Relaxed structures from a DFT study of a Si vacancy near the interface of SiO2 on Si(001) (model 3)

They can include metastable forms and reference structures, such as a clean host or a free molecule. Learned potentials proposed many of the starting structures, and made any amorphous part.

A periodic cell (H6O69Si132, charge -1, net moment 1 μB), relaxed in r2SCAN:
207
Lattice="10.8886 0 0 0 10.8886 0 0.5359 0.1607 30.0152" pbc="T T T"
O 2.803 8.223 0.175
O 8.308 2.739 0.269
Si 1.647 7.133 0.644
Si 4.399 4.145 0.679
Si 3.923 9.346 0.658
Si 1.283 1.343 0.763
Si 7.243 1.598 0.818
Si 7.457 7.437 0.816
Si 9.145 9.169 0.819
Si 9.422 3.807 0.869
Si 2.802 5.444 1.895
Si 2.824 0.073 1.999
Si 8.329 5.566 2.004
Si 0.088 8.246 2.015
Si 5.569 8.25 1.986
Si 5.682 2.816 2.103
Si 8.296 0.031 2.185
Si 10.904 2.647 2.234
Si 4.206 6.804 3.307
Si 4.22 1.426 3.356
Si 1.455 4.129 3.379
Si 6.992 4.215 3.448
Si 9.708 6.832 3.431
Si 1.443 9.616 3.384
Si 6.84 9.6 3.459
Si 9.611 1.359 3.646
Si 2.838 2.771 4.72
Si 2.817 8.187 4.674
Si 5.528 0.089 4.791
Si 0.147 5.497 4.824
Si 5.554 5.506 4.758
Si 8.278 8.204 4.757
Si 8.302 2.89 4.913
Si 0.123 10.861 4.88
Si 1.467 1.431 6.12
Si 6.922 1.429 6.14
Si 4.207 4.117 6.092
Si 6.901 6.868 6.139
Si 4.127 9.582 6.058
Si 1.481 6.888 6.154
Si 9.68 9.45 6.208
Si 9.642 4.316 6.334
Si 2.851 5.472 7.448
Si 5.486 8.231 7.411
Si 8.29 10.893 7.448
Si 5.562 2.77 7.472
Si 10.997 2.78 7.505
Si 2.808 10.925 7.452
Si 10.921 8.013 7.663
Si 8.243 5.783 7.779
Si 4.226 1.354 8.773
Si 9.646 1.358 8.831
Si 1.52 4.097 8.826
Si 6.927 4.124 8.825
Si 4.21 6.821 8.824
Si 1.466 9.502 8.759
Si 6.941 9.472 8.759
Si 8.344 7.763 9.7
Si 11.029 5.519 10.069
Si 11.003 10.822 10.141
Si 5.585 10.881 10.128
Si 2.87 2.682 10.161
Si 8.292 2.744 10.178
Si 5.54 5.412 10.187
Si 2.835 8.187 10.162
Si 9.599 9.26 11.245
Si 7.001 6.764 11.421
Si 1.504 1.302 11.486
Si 6.909 1.353 11.509
Si 4.225 4.027 11.538
Si 9.722 4.117 11.47
Si 1.528 6.729 11.49
Si 4.211 9.56 11.497
Si 5.624 8.175 12.742
Si 8.251 10.695 12.654
Si 11.061 2.687 12.805
Si 10.955 8.039 12.756
Si 2.917 5.407 12.881
Si 8.331 5.42 12.86
Si 2.857 10.89 12.917
Si 5.577 2.718 12.956
Si 9.617 1.208 13.946
Si 1.427 9.389 14.068
Si 1.559 4.018 14.204
Si 4.324 6.842 14.154
Si 6.914 9.48 14.189
Si 6.988 4.115 14.29
Si 9.665 6.756 14.281
Si 4.207 1.372 14.354
Si 10.892 10.702 15.337
Si 8.392 2.583 15.418
Si 2.827 8.122 15.452
Si 11.092 5.356 15.559
Si 5.79 5.711 15.624
Si 8.268 8.155 15.604
Si 5.602 10.855 15.623
Si 3.05 2.939 15.732
O 1.055 0.833 16.081
Si 10.092 3.585 16.702
Si 4.227 4.596 16.837
Si 1.796 6.526 16.848
Si 4.009 9.582 16.827
Si 7.281 1.115 16.87
Si 9.406 9.72 16.862
Si 0.815 1.975 17.202
O 2.333 2.567 17.223
Si 6.92 7.105 17.233
O 3.021 5.578 17.396
O 8.358 10.876 17.409
H 3.108 10.529 17.544
H 9.614 3.932 18.054
O 5.015 3.986 18.133
O 6.778 1.991 18.162
O 1.089 7.188 18.165
O 9.995 8.967 18.204
Si 5.371 8.508 18.351
O 11.196 1.212 18.541
Si 6.323 3.382 18.851
O 7.557 4.443 18.91
O 9.577 6.404 18.936
Si 10.63 7.65 18.916
Si 7.993 6.01 19.114
O 5.968 9.799 19.213
O 4.758 7.498 19.511
Si 10.925 1.215 20.125
O 5.87 3.071 20.359
O 11.054 8.096 20.418
O 9.337 1.159 20.502
O 0.683 2.568 20.698
O 7.734 6.317 20.712
Si 5.651 10.375 20.698
O 0.702 10.744 20.725
O 4.662 0.762 20.76
O 3.276 2.951 21.003
Si 4.562 7.644 21.116
Si 4.735 2.317 21.215
O 7.041 10.865 21.34
O 1.598 4.937 21.424
Si 10.936 9.403 21.363
O 3.039 7.241 21.486
O 4.927 9.175 21.526
Si 8.598 0.22 21.61
Si 1.804 3.318 21.575
O 9.354 9.677 21.615
O 5.521 6.658 21.96
Si 7.021 6.103 22.157
Si 2.333 6.057 22.332
O 6.993 4.544 22.622
O 5.227 2.507 22.752
O 0.781 9.141 22.771
O 8.746 0.915 23.055
O 1.571 2.792 23.084
O 3.478 5.243 23.137
O 1.339 6.682 23.438
O 7.712 6.952 23.358
Si 6.214 3.489 23.586
H 2.012 3.22 23.825
Si 0.659 8.053 23.955
O 10.012 7.74 24.265
O 7.229 2.558 24.429
Si 8.106 1.2 24.503
O 5.35 4.342 24.661
Si 3.938 5.117 24.671
Si 8.571 7.216 24.707
O 7.191 10.811 24.949
O 2.765 4.218 25.349
O 4.079 6.576 25.339
O 1.353 8.618 25.283
O 9.343 1.452 25.514
O 8.711 5.82 25.533
O 7.938 8.366 25.67
O 5.428 8.852 25.761
H 2.808 10.595 25.887
Si 6.881 9.567 25.953
O 0.765 2.716 26.186
Si 4.539 7.668 26.447
Si 2.12 9.43 26.454
Si 10.159 2.251 26.654
Si 2.046 3.585 26.654
O 9.344 3.618 26.992
Si 8.966 5.2 27.012
O 3.224 8.387 27.066
O 3.126 2.631 27.379
O 5.294 4.17 27.447
O 6.939 10.196 27.452
O 1.64 4.803 27.625
O 5.397 6.849 27.56
O 1.057 9.946 27.563
O 10.19 6.034 27.702
O 5.391 1.463 27.771
O 10.344 1.202 27.878
O 7.603 5.383 27.856
Si 4.582 2.834 28.055
Si 6.02 5.463 28.136
Si 6.16 0.241 28.531
Si 0.575 5.544 28.592
Si 11.03 10.797 28.598
O 1.362 6.749 29.325
O 9.921 9.808 29.252
O 5.092 10.199 29.318
H 7.723 7.364 29.391
O 7.214 0.931 29.534
O 4.44 3.129 29.639
O 10.896 4.459 29.636
O 5.756 5.385 29.737
O 1.02 0.406 29.85
H 2.341 2.504 29.842

A periodic cell (H6O69Si132), relaxed in r2SCAN:
207
Lattice="10.8886 0 0 0 10.8886 0 0.5359 0.1607 30.0152" pbc="T T T"
O 2.813 8.204 0.187
O 8.317 2.719 0.279
Si 1.661 7.111 0.644
Si 4.414 4.125 0.67
Si 3.931 9.328 0.663
Si 1.289 1.307 0.762
Si 7.25 1.575 0.814
Si 7.462 7.397 0.825
Si 9.152 9.132 0.804
Si 9.431 3.788 0.87
Si 2.828 5.426 1.893
Si 2.829 0.045 2.015
Si 8.326 5.525 2.026
Si 0.099 8.218 2.017
Si 5.579 8.23 1.988
Si 5.685 2.788 2.104
Si 10.921 2.629 2.224
Si 8.307 10.882 2.163
Si 4.23 6.779 3.316
Si 4.234 1.398 3.368
Si 1.484 4.103 3.36
Si 9.714 6.806 3.425
Si 1.452 9.585 3.4
Si 6.99 4.16 3.476
Si 6.852 9.582 3.453
Si 9.623 1.32 3.608
Si 2.858 2.753 4.723
Si 2.852 8.168 4.687
Si 8.283 8.183 4.746
Si 5.551 0.058 4.809
Si 0.152 5.448 4.787
Si 5.576 5.489 4.783
Si 8.294 2.775 4.91
Si 0.131 10.863 4.872
Si 1.492 1.408 6.119
Si 4.22 4.097 6.105
Si 1.51 6.821 6.106
Si 4.186 9.545 6.091
Si 6.925 1.342 6.226
Si 9.668 4.194 6.246
Si 6.943 6.85 6.16
Si 9.628 9.499 6.181
Si 2.869 0.044 7.441
Si 10.998 2.725 7.506
Si 5.595 2.778 7.497
Si 2.839 5.442 7.458
Si 0.16 8.18 7.499
Si 5.529 8.179 7.487
Si 8.253 10.769 7.625
Si 8.344 5.655 7.657
Si 4.21 1.404 8.792
Si 1.479 4.095 8.819
Si 6.966 4.147 8.849
Si 4.177 6.799 8.826
Si 1.533 9.569 8.79
Si 9.642 1.335 8.864
Si 6.842 9.36 9.025
Si 9.717 7.129 9.128
Si 2.857 2.735 10.182
Si 8.286 2.735 10.2
Si 5.567 5.472 10.177
Si 11.037 5.472 10.2
Si 2.837 8.188 10.185
Si 11.036 10.846 10.17
Si 5.508 10.914 10.187
Si 9.665 9.171 11.124
Si 6.909 7.03 11.287
Si 6.899 1.35 11.53
Si 1.495 1.362 11.509
Si 4.257 4.064 11.532
Si 9.655 4.123 11.538
Si 1.563 6.738 11.555
Si 4.134 9.61 11.556
Si 8.256 10.628 12.576
Si 11.027 2.705 12.839
Si 8.271 5.594 12.763
Si 10.967 8.064 12.769
Si 5.545 8.213 12.775
Si 2.941 5.404 12.912
Si 5.577 2.745 12.961
Si 2.812 10.954 12.959
Si 9.586 1.179 13.908
Si 1.408 9.431 14.091
Si 1.546 4.034 14.219
Si 6.97 4.21 14.23
Si 4.292 6.864 14.197
Si 6.902 9.498 14.171
Si 9.638 6.802 14.267
Si 4.197 1.416 14.373
Si 8.367 2.622 15.336
Si 10.862 10.727 15.35
Si 11.065 5.387 15.541
Si 2.803 8.163 15.471
Si 5.774 5.74 15.642
Si 8.246 8.191 15.608
Si 5.596 10.881 15.605
Si 3.029 2.967 15.761
O 1.021 0.882 16.062
Si 10.056 3.605 16.658
Si 7.256 1.171 16.833
Si 1.76 6.566 16.847
Si 4.007 9.62 16.831
Si 4.2 4.632 16.86
Si 9.376 9.764 16.874
Si 0.777 2.004 17.205
O 2.296 2.595 17.237
Si 6.907 7.135 17.242
O 2.986 5.617 17.389
O 8.341 10.946 17.382
H 3.112 10.591 17.523
H 9.51 3.958 17.981
O 6.745 2.056 18.106
O 4.978 4.045 18.167
O 1.05 7.234 18.152
O 9.947 9.002 18.216
Si 5.36 8.537 18.363
O 11.147 1.231 18.529
Si 6.296 3.418 18.854
O 7.531 4.475 18.915
O 9.556 6.429 18.927
Si 10.597 7.685 18.921
Si 7.976 6.036 19.126
O 5.963 9.821 19.222
O 4.747 7.517 19.51
Si 10.903 1.234 20.124
O 5.864 3.063 20.355
O 11.033 8.12 20.417
O 9.319 1.181 20.514
O 0.678 2.587 20.674
O 7.73 6.338 20.722
Si 5.641 10.389 20.713
O 0.686 10.762 20.714
O 4.643 0.768 20.767
O 3.27 2.967 20.998
Si 4.554 7.652 21.12
Si 4.723 2.323 21.22
O 1.587 4.949 21.421
Si 10.924 9.425 21.367
O 7.028 10.883 21.354
O 3.031 7.247 21.482
O 4.922 9.181 21.532
Si 8.586 0.239 21.624
Si 1.794 3.33 21.566
O 9.343 9.697 21.622
O 5.512 6.661 21.956
Si 7.012 6.109 22.166
Si 2.325 6.065 22.331
O 6.985 4.547 22.622
O 5.22 2.514 22.753
O 0.777 9.158 22.769
O 8.74 0.926 23.071
O 1.553 2.793 23.069
O 3.467 5.247 23.136
O 1.335 6.696 23.436
O 7.7 6.953 23.37
Si 6.208 3.493 23.589
H 1.994 3.212 23.814
Si 0.654 8.067 23.952
O 10.007 7.751 24.257
O 7.217 2.561 24.439
Si 8.093 1.203 24.517
O 5.342 4.346 24.662
Si 3.927 5.114 24.669
Si 8.572 7.218 24.71
O 7.18 10.81 24.959
O 2.758 4.208 25.347
O 4.066 6.569 25.346
O 1.347 8.629 25.282
O 9.324 1.446 25.538
O 8.727 5.821 25.535
O 7.94 8.363 25.678
O 5.426 8.841 25.766
H 2.817 10.596 25.89
Si 6.878 9.559 25.954
O 0.763 2.696 26.191
Si 4.533 7.66 26.451
Si 2.125 9.432 26.45
Si 2.042 3.571 26.649
Si 10.156 2.242 26.665
O 9.354 3.618 27.008
Si 8.971 5.199 27.012
O 3.221 8.384 27.071
O 3.124 2.621 27.381
O 5.297 4.157 27.45
O 6.935 10.178 27.461
O 1.635 4.785 27.627
O 5.387 6.839 27.569
O 1.069 9.948 27.57
O 10.189 6.034 27.717
O 5.388 1.449 27.775
O 10.345 1.195 27.897
O 7.605 5.381 27.851
Si 4.581 2.822 28.05
Si 6.022 5.454 28.13
Si 6.159 0.229 28.529
Si 0.578 5.533 28.591
Si 11.028 10.781 28.599
O 9.924 9.774 29.244
O 1.375 6.73 29.333
O 5.095 10.195 29.336
H 7.723 7.315 29.404
O 7.215 0.919 29.534
O 4.441 3.114 29.64
O 10.901 4.458 29.649
O 5.771 5.366 29.738
H 2.362 2.45 29.831
O 0.999 0.371 29.879

A periodic cell (H6O69Si132), relaxed in r2SCAN:
207
Lattice="10.8886 0 0 0 10.8886 0 0.5359 0.1607 30.0152" pbc="T T T"
O 2.82 8.186 0.191
O 8.314 2.7 0.286
Si 4.411 4.112 0.665
Si 1.66 7.103 0.657
Si 3.938 9.309 0.668
Si 1.294 1.286 0.758
Si 7.247 1.555 0.819
Si 7.467 7.374 0.816
Si 9.154 9.105 0.794
Si 9.435 3.757 0.882
Si 2.818 5.402 1.89
Si 2.832 0.031 2.019
Si 8.34 5.516 2.02
Si 0.106 8.228 2.034
Si 5.583 8.2 1.989
Si 5.68 2.777 2.103
Si 10.922 2.582 2.237
Si 8.304 10.842 2.152
Si 4.212 6.76 3.312
Si 4.223 1.393 3.374
Si 1.478 4.076 3.36
Si 9.734 6.791 3.425
Si 1.458 9.599 3.436
Si 6.997 4.162 3.456
Si 6.848 9.556 3.457
Si 9.63 1.234 3.607
Si 2.837 2.738 4.744
Si 2.84 8.152 4.698
Si 8.303 8.164 4.74
Si 5.535 0.042 4.797
Si 8.312 2.737 4.827
Si 0.17 5.428 4.791
Si 5.555 5.469 4.773
Si 0.15 10.854 4.968
Si 6.924 1.378 6.144
Si 4.191 4.088 6.115
Si 1.513 6.804 6.142
Si 6.939 6.833 6.113
Si 4.165 9.536 6.093
Si 1.487 1.47 6.236
Si 9.696 4.086 6.178
Si 9.646 9.418 6.238
Si 5.593 8.225 7.441
Si 5.529 2.717 7.461
Si 8.263 5.417 7.476
Si 2.894 5.488 7.514
Si 2.807 10.875 7.484
Si 8.321 10.912 7.494
Si 10.979 7.977 7.628
Si 0.187 2.912 7.691
Si 4.172 1.372 8.801
Si 6.891 4.057 8.806
Si 4.283 6.857 8.818
Si 1.457 9.48 8.834
Si 6.929 9.566 8.823
Si 9.674 1.401 8.865
Si 1.562 4.41 9.138
Si 9.601 6.516 9.05
Si 8.263 8.116 10.146
Si 8.259 2.74 10.187
Si 2.892 2.77 10.211
Si 5.599 5.453 10.182
Si 2.868 8.158 10.17
Si 5.539 10.935 10.174
Si 11.017 10.87 10.185
Si 9.612 4.343 11.242
Si 1.572 6.482 11.205
Si 1.497 1.39 11.501
Si 9.65 9.438 11.475
Si 4.168 9.6 11.519
Si 6.9 1.368 11.552
Si 4.312 4.053 11.571
Si 6.908 6.84 11.563
Si 11.009 7.887 12.633
Si 11.019 2.891 12.655
Si 2.94 5.44 12.843
Si 5.547 8.255 12.828
Si 8.257 10.815 12.796
Si 8.296 5.449 12.863
Si 2.814 10.926 12.927
Si 5.602 2.727 13.001
Si 9.621 1.414 13.939
Si 1.403 9.34 13.994
Si 1.553 4.067 14.15
Si 4.263 6.903 14.192
Si 6.898 9.528 14.25
Si 6.978 4.147 14.324
Si 9.678 6.752 14.257
Si 4.196 1.38 14.358
Si 10.863 10.751 15.229
Si 8.389 2.665 15.49
Si 2.777 8.173 15.494
Si 11.102 5.365 15.553
Si 5.76 5.751 15.615
Si 8.268 8.15 15.588
Si 3.029 2.955 15.689
Si 5.574 10.889 15.672
O 1.07 0.768 16.059
Si 10.13 3.6 16.738
Si 4.216 4.599 16.816
Si 9.407 9.738 16.805
Si 7.28 1.135 16.891
Si 1.789 6.533 16.86
Si 3.98 9.616 16.872
Si 0.823 1.929 17.172
O 2.329 2.551 17.172
Si 6.908 7.119 17.222
O 3.02 5.582 17.386
O 8.362 10.88 17.376
H 3.093 10.555 17.614
O 5.022 3.955 18.079
H 9.75 3.97 18.117
O 10.067 8.999 18.119
O 6.799 1.982 18.204
O 1.089 7.157 18.191
Si 5.374 8.526 18.357
O 11.202 1.189 18.519
Si 6.325 3.391 18.845
O 7.56 4.454 18.866
O 9.546 6.462 18.904
Si 10.629 7.681 18.895
Si 7.979 6.021 19.105
O 5.987 9.814 19.203
O 4.791 7.502 19.516
Si 10.93 1.228 20.109
O 5.853 3.127 20.353
O 11.036 8.135 20.393
O 9.342 1.178 20.492
O 0.689 2.595 20.646
O 4.675 0.79 20.721
O 7.729 6.297 20.705
Si 5.66 10.4 20.686
O 0.708 10.768 20.729
O 3.272 2.961 21.002
Si 4.581 7.661 21.123
Si 4.735 2.337 21.206
O 7.046 10.892 21.332
O 1.604 4.957 21.404
Si 10.935 9.427 21.36
O 3.059 7.249 21.48
O 4.93 9.201 21.511
Si 8.602 0.244 21.606
Si 1.795 3.336 21.553
O 9.354 9.7 21.612
O 5.541 6.689 21.979
Si 7.032 6.099 22.164
Si 2.347 6.064 22.322
O 6.986 4.543 22.633
O 5.235 2.5 22.741
O 0.782 9.143 22.76
O 8.749 0.931 23.055
O 1.53 2.805 23.055
O 3.483 5.235 23.127
O 1.358 6.69 23.43
O 7.751 6.936 23.356
Si 6.212 3.479 23.591
H 1.966 3.221 23.805
Si 0.678 8.059 23.95
O 10.039 7.738 24.285
O 7.222 2.547 24.44
Si 8.105 1.193 24.507
O 5.336 4.319 24.666
Si 3.93 5.104 24.665
Si 8.597 7.202 24.712
O 7.2 10.795 24.95
O 2.749 4.216 25.346
O 4.08 6.559 25.337
O 1.387 8.634 25.265
O 9.339 1.434 25.525
O 8.74 5.806 25.542
O 7.95 8.347 25.672
O 5.438 8.829 25.758
Si 6.891 9.546 25.947
H 2.846 10.597 25.913
O 0.767 2.693 26.193
Si 4.548 7.647 26.444
Si 2.148 9.425 26.452
Si 10.163 2.226 26.661
Si 2.047 3.567 26.651
O 9.354 3.596 27.011
Si 8.978 5.179 27.018
O 3.238 8.37 27.071
O 3.134 2.611 27.367
O 5.306 4.14 27.447
O 6.94 10.165 27.455
O 1.647 4.771 27.646
O 5.401 6.824 27.561
O 1.078 9.927 27.564
O 10.194 6.006 27.733
O 5.39 1.431 27.776
O 10.352 1.173 27.888
O 7.611 5.362 27.855
Si 4.586 2.807 28.045
Si 6.028 5.438 28.128
Si 6.162 0.211 28.528
Si 0.582 5.511 28.61
Si 11.036 10.76 28.593
O 9.933 9.751 29.236
O 5.101 10.175 29.338
O 1.361 6.718 29.354
H 7.72 7.293 29.397
O 7.218 0.9 29.535
O 4.44 3.1 29.634
O 10.915 4.426 29.666
O 5.769 5.354 29.735
H 2.366 2.431 29.829
O 1.006 0.35 29.873

A periodic cell (H6O69Si132), relaxed in r2SCAN:
207
Lattice="10.8886 0 0 0 10.8886 0 0.5359 0.1607 30.0152" pbc="T T T"
O 2.823 8.177 0.192
O 8.326 2.696 0.282
Si 4.405 4.113 0.671
Si 1.66 7.093 0.65
Si 3.937 9.307 0.666
Si 1.29 1.296 0.773
Si 7.252 1.56 0.82
Si 7.472 7.391 0.815
Si 9.153 9.131 0.814
Si 9.446 3.752 0.886
Si 2.808 5.401 1.898
Si 2.829 0.027 2.011
Si 8.352 5.522 2.004
Si 0.098 8.211 2.014
Si 5.59 8.208 1.992
Si 5.688 2.782 2.095
Si 8.304 10.873 2.19
Si 10.913 2.572 2.268
Si 4.232 1.388 3.35
Si 4.22 6.76 3.302
Si 1.464 4.079 3.378
Si 7.012 4.169 3.437
Si 9.725 6.794 3.43
Si 1.445 9.571 3.396
Si 6.857 9.558 3.473
Si 9.62 1.268 3.682
Si 2.847 2.723 4.715
Si 5.573 5.462 4.743
Si 2.844 8.159 4.665
Si 5.541 0.056 4.791
Si 0.156 5.449 4.816
Si 8.294 8.15 4.771
Si 8.309 2.833 4.904
Si 0.13 10.758 4.947
Si 1.465 1.394 6.12
Si 6.945 1.377 6.145
Si 4.247 4.058 6.065
Si 1.549 6.806 6.124
Si 6.894 6.838 6.136
Si 4.135 9.558 6.057
Si 9.638 4.272 6.311
Si 9.674 9.319 6.31
Si 2.926 5.427 7.423
Si 5.494 8.22 7.412
Si 2.814 10.906 7.448
Si 5.583 2.733 7.463
Si 11.003 2.763 7.493
Si 8.307 10.853 7.48
Si 8.231 5.738 7.748
Si 0.191 7.878 7.741
Si 4.2 1.374 8.772
Si 9.651 1.36 8.832
Si 1.534 4.114 8.776
Si 6.914 4.117 8.824
Si 4.219 6.821 8.823
Si 1.499 9.505 8.809
Si 6.885 9.51 8.781
Si 8.223 7.848 9.816
Si 0.204 5.714 9.868
Si 5.564 10.94 10.144
Si 2.85 2.713 10.159
Si 8.304 2.772 10.164
Si 5.534 5.418 10.189
Si 2.892 8.221 10.189
Si 10.995 10.83 10.15
Si 9.719 4.269 11.337
Si 9.576 9.302 11.276
Si 1.485 1.338 11.479
Si 6.908 1.403 11.512
Si 4.209 4.048 11.537
Si 1.532 6.794 11.468
Si 6.933 6.787 11.475
Si 4.219 9.622 11.524
Si 11.048 2.799 12.719
Si 8.234 10.749 12.672
Si 8.332 5.463 12.843
Si 10.944 8.072 12.757
Si 5.597 8.228 12.781
Si 2.896 5.44 12.863
Si 2.837 10.938 12.924
Si 5.566 2.752 12.96
Si 9.609 1.311 13.901
Si 1.408 9.434 14.063
Si 1.541 4.057 14.184
Si 4.286 6.887 14.159
Si 6.911 9.52 14.212
Si 6.984 4.154 14.275
Si 9.658 6.788 14.28
Si 4.197 1.404 14.359
Si 10.871 10.778 15.296
Si 8.378 2.627 15.414
Si 2.797 8.169 15.461
Si 11.082 5.384 15.552
Si 5.775 5.748 15.605
Si 8.261 8.18 15.61
Si 5.583 10.887 15.636
Si 3.029 2.971 15.722
O 1.043 0.876 16.067
Si 10.079 3.619 16.702
Si 4.22 4.623 16.822
Si 1.785 6.553 16.844
Si 3.99 9.616 16.842
Si 9.402 9.763 16.839
Si 7.27 1.148 16.866
Si 0.8 2.005 17.204
O 2.314 2.61 17.21
Si 6.902 7.133 17.228
O 3.022 5.614 17.374
O 8.348 10.907 17.391
H 3.088 10.57 17.548
H 9.599 3.98 18.048
O 5.011 4.009 18.109
O 6.778 2.024 18.155
O 1.08 7.198 18.163
O 10.032 9.015 18.162
Si 5.357 8.532 18.358
O 11.18 1.232 18.532
Si 6.313 3.411 18.847
O 7.545 4.474 18.898
O 9.552 6.461 18.907
Si 10.625 7.69 18.901
Si 7.98 6.039 19.116
O 5.964 9.821 19.207
O 4.764 7.511 19.513
Si 10.914 1.24 20.123
O 5.85 3.099 20.348
O 11.047 8.131 20.399
O 9.327 1.182 20.502
O 4.655 0.782 20.743
O 0.673 2.599 20.676
O 7.738 6.329 20.715
Si 5.645 10.396 20.696
O 0.696 10.771 20.722
O 3.264 2.966 20.997
Si 4.568 7.657 21.123
Si 4.723 2.334 21.209
O 7.035 10.887 21.335
O 1.594 4.957 21.418
Si 10.931 9.428 21.358
O 3.047 7.249 21.486
O 4.926 9.193 21.52
Si 8.592 0.237 21.609
Si 1.793 3.338 21.567
O 9.347 9.694 21.602
O 5.531 6.677 21.965
Si 7.027 6.106 22.164
Si 2.336 6.067 22.332
O 6.99 4.543 22.616
O 5.222 2.514 22.743
O 0.776 9.153 22.761
O 8.742 0.915 23.061
O 1.548 2.804 23.07
O 3.474 5.242 23.136
O 1.346 6.697 23.437
O 7.727 6.937 23.371
Si 6.213 3.488 23.583
H 1.996 3.216 23.816
Si 0.665 8.069 23.951
O 10.021 7.752 24.272
O 7.22 2.55 24.428
Si 8.096 1.192 24.508
O 5.35 4.34 24.659
Si 3.933 5.105 24.67
Si 8.588 7.209 24.718
O 7.183 10.801 24.954
O 2.767 4.195 25.348
O 4.068 6.561 25.346
O 1.369 8.641 25.269
O 9.329 1.436 25.526
O 8.747 5.819 25.552
O 7.942 8.354 25.677
O 5.428 8.832 25.765
H 2.827 10.603 25.92
Si 6.88 9.55 25.952
O 0.764 2.686 26.182
Si 4.535 7.652 26.45
Si 2.132 9.429 26.457
Si 2.045 3.556 26.647
Si 10.158 2.229 26.657
O 9.352 3.6 27.006
Si 8.97 5.181 27.026
O 3.224 8.374 27.073
O 3.121 2.601 27.382
O 5.285 4.144 27.45
O 6.938 10.169 27.458
O 1.633 4.769 27.623
O 5.389 6.828 27.566
O 1.06 9.924 27.571
O 5.393 1.436 27.784
O 10.179 5.998 27.763
O 10.345 1.181 27.886
O 7.595 5.358 27.851
Si 4.577 2.806 28.053
Si 6.013 5.44 28.131
Si 6.163 0.213 28.535
Si 0.584 5.497 28.613
Si 11.03 10.774 28.598
O 1.375 6.704 29.342
O 9.923 9.782 29.257
O 5.1 10.174 29.337
H 7.728 7.316 29.393
O 7.223 0.892 29.544
O 4.437 3.099 29.642
O 10.945 4.404 29.676
O 5.755 5.359 29.738
O 1.017 0.373 29.861
H 2.353 2.472 29.872
